Relaxed structures from a DFT study of Sc on Nb's site in Nb (Im-3m)

They can include metastable forms and reference structures, such as a clean host or a free molecule. Learned potentials proposed many of the starting structures, and made any amorphous part.

A periodic cell (Nb215Sc), relaxed in r2SCAN:
216
Lattice="-9.9131 9.9131 9.9131 9.9131 -9.9131 9.9131 9.9131 9.9131 -9.9131" pbc="T T T"
Nb 8.217 8.217 -8.217
Nb 6.598 6.598 -6.598
Nb 9.913 6.6 -6.6
Nb 6.6 9.913 -6.6
Nb 4.957 4.957 -4.957
Nb 8.264 4.954 -4.954
Nb 11.562 4.954 -4.954
Nb 4.954 8.264 -4.954
Nb 8.262 8.262 -4.953
Nb 4.954 11.562 -4.954
Nb 3.316 3.316 -3.316
Nb 6.613 3.303 -3.303
Nb 9.913 3.301 -3.301
Nb 13.214 3.303 -3.303
Nb 3.303 6.613 -3.303
Nb 6.61 6.61 -3.3
Nb 9.913 6.606 -3.298
Nb 3.301 9.913 -3.301
Nb 6.606 9.913 -3.298
Nb 3.303 13.214 -3.303
Nb 1.696 1.696 -1.696
Nb 4.96 1.651 -1.651
Nb 8.259 1.652 -1.652
Nb 11.567 1.652 -1.652
Nb 14.867 1.651 -1.651
Nb 1.651 4.96 -1.651
Nb 8.262 4.957 -1.651
Nb 11.564 4.957 -1.651
Nb 1.652 8.259 -1.652
Nb 4.957 8.262 -1.651
Nb 8.261 8.261 -1.654
Nb 1.652 11.567 -1.652
Nb 4.957 11.564 -1.651
Nb 1.651 14.867 -1.651
Nb 4.96 4.96 -1.649
Sc 0 0 0
Nb 3.295 0 0
Nb 6.616 0 0
Nb 9.913 0 0
Nb 13.21 0 0
Nb 16.532 0 0
Nb 0 3.295 0
Nb 3.313 3.313 0
Nb 6.615 3.307 0
Nb 9.913 3.305 0
Nb 13.212 3.307 0
Nb 0 6.616 0
Nb 3.307 6.615 0
Nb 6.612 6.612 0
Nb 9.913 6.609 0
Nb 0 9.913 0
Nb 3.305 9.913 0
Nb 6.609 9.913 0
Nb 0 13.21 0
Nb 3.307 13.212 0
Nb 0 16.532 0
Nb 4.96 4.96 1.649
Nb 1.696 -1.696 1.696
Nb 4.96 -1.651 1.651
Nb 8.259 -1.652 1.652
Nb 11.567 -1.652 1.652
Nb 14.867 -1.651 1.651
Nb -1.696 1.696 1.696
Nb 1.696 1.696 1.696
Nb 4.96 1.651 1.651
Nb 8.259 1.652 1.652
Nb 11.567 1.652 1.652
Nb 14.867 1.651 1.651
Nb -1.651 4.96 1.651
Nb 1.651 4.96 1.651
Nb 8.262 4.957 1.651
Nb 11.564 4.957 1.651
Nb -1.652 8.259 1.652
Nb 1.652 8.259 1.652
Nb 4.957 8.262 1.651
Nb 8.261 8.261 1.654
Nb -1.652 11.567 1.652
Nb 1.652 11.567 1.652
Nb 4.957 11.564 1.651
Nb -1.651 14.867 1.651
Nb 1.651 14.867 1.651
Nb 3.316 -3.316 3.316
Nb 6.613 -3.303 3.303
Nb 9.913 -3.301 3.301
Nb 13.214 -3.303 3.303
Nb 0 0 3.295
Nb 3.313 0 3.313
Nb 6.615 0 3.307
Nb 9.913 0 3.305
Nb 13.212 0 3.307
Nb -3.316 3.316 3.316
Nb 0 3.313 3.313
Nb 3.316 3.316 3.316
Nb 6.613 3.303 3.303
Nb 9.913 3.301 3.301
Nb 13.214 3.303 3.303
Nb -3.303 6.613 3.303
Nb 0 6.615 3.307
Nb 3.303 6.613 3.303
Nb 6.61 6.61 3.3
Nb 9.913 6.606 3.298
Nb -3.301 9.913 3.301
Nb 0 9.913 3.305
Nb 3.301 9.913 3.301
Nb 6.606 9.913 3.298
Nb -3.303 13.214 3.303
Nb 0 13.212 3.307
Nb 3.303 13.214 3.303
Nb 4.957 -4.957 4.957
Nb 8.264 -4.954 4.954
Nb 11.562 -4.954 4.954
Nb 1.651 -1.651 4.96
Nb 8.262 -1.651 4.957
Nb 11.564 -1.651 4.957
Nb 4.96 -1.649 4.96
Nb 4.96 1.649 4.96
Nb -1.651 1.651 4.96
Nb 1.651 1.651 4.96
Nb 8.262 1.651 4.957
Nb 11.564 1.651 4.957
Nb -4.957 4.957 4.957
Nb -1.649 4.96 4.96
Nb 1.649 4.96 4.96
Nb 4.957 4.957 4.957
Nb 8.264 4.954 4.954
Nb 11.562 4.954 4.954
Nb -4.954 8.264 4.954
Nb -1.651 8.262 4.957
Nb 1.651 8.262 4.957
Nb 4.954 8.264 4.954
Nb 8.262 8.262 4.953
Nb -4.954 11.562 4.954
Nb -1.651 11.564 4.957
Nb 1.651 11.564 4.957
Nb 4.954 11.562 4.954
Nb 6.598 -6.598 6.598
Nb 9.913 -6.6 6.6
Nb 3.303 -3.303 6.613
Nb 6.61 -3.3 6.61
Nb 9.913 -3.298 6.606
Nb 0 0 6.616
Nb 3.307 0 6.615
Nb 6.612 0 6.612
Nb 9.913 0 6.609
Nb -3.303 3.303 6.613
Nb 0 3.307 6.615
Nb 3.303 3.303 6.613
Nb 6.61 3.3 6.61
Nb 9.913 3.298 6.606
Nb -6.598 6.598 6.598
Nb -3.3 6.61 6.61
Nb 0 6.612 6.612
Nb 3.3 6.61 6.61
Nb 6.598 6.598 6.598
Nb 9.913 6.6 6.6
Nb -6.6 9.913 6.6
Nb -3.298 9.913 6.606
Nb 0 9.913 6.609
Nb 3.298 9.913 6.606
Nb 6.6 9.913 6.6
Nb 8.217 -8.217 8.217
Nb -8.217 8.217 8.217
Nb 8.217 8.217 8.217
Nb 4.954 -4.954 8.264
Nb 8.262 -4.953 8.262
Nb 1.652 -1.652 8.259
Nb 4.957 -1.651 8.262
Nb 8.261 -1.654 8.261
Nb -1.652 1.652 8.259
Nb 1.652 1.652 8.259
Nb 4.957 1.651 8.262
Nb 8.261 1.654 8.261
Nb -4.954 4.954 8.264
Nb -1.651 4.957 8.262
Nb 1.651 4.957 8.262
Nb 4.954 4.954 8.264
Nb 8.262 4.953 8.262
Nb -4.953 8.262 8.262
Nb -1.654 8.261 8.261
Nb 1.654 8.261 8.261
Nb 4.953 8.262 8.262
Nb 6.6 -6.6 9.913
Nb 3.301 -3.301 9.913
Nb 6.606 -3.298 9.913
Nb 0 0 9.913
Nb 3.305 0 9.913
Nb 6.609 0 9.913
Nb -3.301 3.301 9.913
Nb 0 3.305 9.913
Nb 3.301 3.301 9.913
Nb 6.606 3.298 9.913
Nb -6.6 6.6 9.913
Nb -3.298 6.606 9.913
Nb 0 6.609 9.913
Nb 3.298 6.606 9.913
Nb 6.6 6.6 9.913
Nb 4.954 -4.954 11.562
Nb 1.652 -1.652 11.567
Nb 4.957 -1.651 11.564
Nb -1.652 1.652 11.567
Nb 1.652 1.652 11.567
Nb 4.957 1.651 11.564
Nb -4.954 4.954 11.562
Nb -1.651 4.957 11.564
Nb 1.651 4.957 11.564
Nb 4.954 4.954 11.562
Nb 3.303 -3.303 13.214
Nb 0 0 13.21
Nb 3.307 0 13.212
Nb -3.303 3.303 13.214
Nb 0 3.307 13.212
Nb 3.303 3.303 13.214
Nb 1.651 -1.651 14.867
Nb -1.651 1.651 14.867
Nb 1.651 1.651 14.867
Nb 0 0 16.532
